Relaxed structures: I4/mmm NbGa3(112) on P-31m CaSb2O6(10-12)

2 cells of NbGa3(112) on 1 of CaSb2O6(10-12), with [1-10] along [1-210]; the film is strained by +1.7% and −1.7% in the plane and +0.0% along its normal. The learned potential PET-MAD placed the film on the substrate, for up to three pairs of terminations. DFT then relaxed up to 6 Å on each side of the interface, with the rest of the substrate held and the rest of the film rigid, and the same atoms of each slab alone.

The interface (9 Ca, 36 Ga, 12 Nb, 54 O and 18 Sb atoms), relaxed in r2SCAN+rVV10:
129
Lattice="5.2529 0 0 0 10.3765 0 0 0 48" pbc="T T F"
O 0.465 4.649 7.249
O 4.795 1.276 7.416
Sb 0.31 2.856 8.02
O 3.603 6.506 8.025
Ca 5.187 9.666 8.44
O 1.991 2.406 8.627
O 0.934 7.487 8.576
Sb 5.198 5.731 8.863
O 4.58 3.854 9.399
O 3.241 9.002 9.436
Sb 2.6 7.085 9.615
O 1.619 5.382 9.914
O 0.94 0.024 10.341
Ca 2.639 3.29 10.54
O 4.266 6.444 10.524
O 3.605 1.064 10.903
Sb 2.615 9.729 11.197
O 1.91 7.878 11.34
O 0.698 2.525 11.736
Sb 5.244 0.677 11.964
O 4.281 9.319 12.216
O 3.606 4.025 12.538
Ca 5.237 7.164 12.613
O 1.66 0.017 12.832
O 0.966 5.055 13.106
Sb 0 3.338 13.41
O 4.559 1.484 13.637
O 3.32 6.522 13.911
Sb 2.626 4.668 14.139
O 1.66 2.952 14.442
O 0.966 7.99 14.716
Ca 2.626 0.809 14.868
O 4.287 4.005 15.02
O 3.593 9.044 15.294
Sb 2.626 7.327 15.597
O 1.933 5.473 15.825
O 0.694 0.135 16.098
Sb 0 8.657 16.326
O 4.287 6.94 16.629
O 3.593 1.602 16.903
Ca 0 4.798 17.055
O 1.66 7.994 17.207
O 0.966 2.656 17.481
Sb 0 0.939 17.784
O 4.559 9.462 18.012
O 3.32 4.123 18.286
Sb 2.626 2.269 18.513
O 1.66 0.552 18.817
O 0.966 5.591 19.09
Ca 2.626 8.787 19.243
O 4.287 1.606 19.395
O 3.593 6.645 19.668
Sb 2.626 4.928 19.972
O 1.933 3.074 20.199
O 0.694 8.112 20.473
Sb 0 6.258 20.701
O 4.287 4.541 21.004
O 3.573 9.598 21.274
Ca 5.237 2.424 21.441
O 1.657 5.594 21.576
O 0.949 0.275 21.864
Sb 5.241 8.923 22.134
O 4.547 7.082 22.366
O 3.3 1.743 22.714
Sb 2.61 10.265 22.882
O 1.619 8.566 23.226
O 0.894 3.123 23.51
Ca 2.651 6.4 23.65
O 4.278 9.601 23.736
O 3.553 4.253 24.108
Sb 2.576 2.558 24.399
O 1.99 0.639 24.629
O 0.687 5.678 24.718
Sb 5.227 3.901 25.137
O 4.214 2.196 25.479
O 3.538 7.258 25.533
Ca 5.213 0.171 25.565
O 1.568 3.117 25.999
Sb 5.204 6.806 26.258
O 4.668 4.856 26.81
O 0.526 9.621 27.505
Ga 1.967 4.442 28.627
Ga 2.109 9.872 28.628
Ga 3.28 1.989 28.919
Ga 0.65 2.113 28.97
Nb 4.57 4.578 29.007
Ga 3.308 7.262 28.982
Nb 4.655 9.738 29.085
Ga 0.672 6.987 29.178
Ga 4.553 3.092 31.244
Ga 3.193 5.763 31.225
Nb 1.865 8.411 31.225
Ga 0.62 0.624 31.259
Ga 3.222 0.637 31.288
Ga 4.489 8.309 31.305
Nb 1.928 3.221 31.356
Ga 0.566 5.704 31.367
Ga 1.907 6.985 33.542
Ga 1.907 1.796 33.57
Nb 4.533 1.808 33.61
Ga 0.594 4.383 33.62
Ga 3.222 4.405 33.575
Nb 4.532 7.001 33.595
Ga 0.595 9.6 33.572
Ga 3.223 9.595 33.582
Nb 1.905 0.404 35.867
Ga 4.53 0.407 35.868
Ga 0.59 2.997 35.867
Ga 3.223 2.997 35.868
Nb 1.905 5.592 35.867
Ga 4.53 5.595 35.868
Ga 0.59 8.185 35.867
Ga 3.223 8.185 35.868
Nb 4.534 4.165 38.141
Ga 1.908 4.276 38.148
Nb 4.534 9.353 38.141
Ga 1.908 9.464 38.148
Ga 0.58 1.602 38.176
Ga 3.235 1.601 38.18
Ga 0.58 6.791 38.176
Ga 3.235 6.789 38.18
Nb 1.909 2.789 40.282
Nb 1.909 7.977 40.282
Ga 0.633 0.173 40.459
Ga 3.188 0.162 40.461
Ga 0.633 5.362 40.459
Ga 3.188 5.35 40.461
Ga 4.532 2.764 40.844
Ga 4.532 7.952 40.844

The strained slab of I4/mmm NbGa3(112) alone (36 Ga and 12 Nb atoms), relaxed in r2SCAN+rVV10:
48
Lattice="5.2529 0 0 0 10.3765 0 0 0 25.6" pbc="T T F"
Ga 1.913 4.563 6.733
Ga 1.913 9.752 6.733
Ga 0.562 2.025 7.046
Ga 3.261 2.027 7.045
Ga 0.562 7.213 7.046
Ga 3.261 7.215 7.045
Nb 4.54 4.566 7.225
Nb 4.54 9.754 7.225
Ga 0.609 0.585 9.333
Ga 3.216 0.584 9.332
Ga 0.609 5.773 9.333
Ga 3.216 5.772 9.332
Ga 4.538 3.078 9.355
Nb 1.912 3.212 9.376
Ga 4.538 8.266 9.356
Nb 1.912 8.4 9.376
Ga 1.911 1.779 11.619
Ga 0.598 4.394 11.641
Ga 3.225 4.394 11.641
Ga 1.911 6.968 11.619
Ga 0.598 9.582 11.641
Ga 3.225 9.582 11.641
Nb 4.538 1.798 11.684
Nb 4.538 6.986 11.684
Nb 1.91 0.399 13.932
Ga 4.536 0.403 13.933
Ga 0.596 2.992 13.933
Ga 3.229 2.992 13.933
Nb 1.91 5.588 13.932
Ga 4.536 5.591 13.933
Ga 0.596 8.181 13.933
Ga 3.229 8.181 13.933
Ga 0.586 1.598 16.241
Ga 3.24 1.597 16.245
Nb 4.54 4.16 16.207
Ga 1.914 4.272 16.214
Ga 0.586 6.786 16.241
Ga 3.24 6.785 16.245
Nb 4.54 9.349 16.207
Ga 1.914 9.46 16.214
Nb 1.915 2.785 18.347
Nb 1.915 7.973 18.347
Ga 0.639 0.169 18.525
Ga 3.194 0.158 18.527
Ga 3.194 5.346 18.527
Ga 0.639 5.357 18.525
Ga 4.538 2.759 18.91
Ga 4.538 7.947 18.91
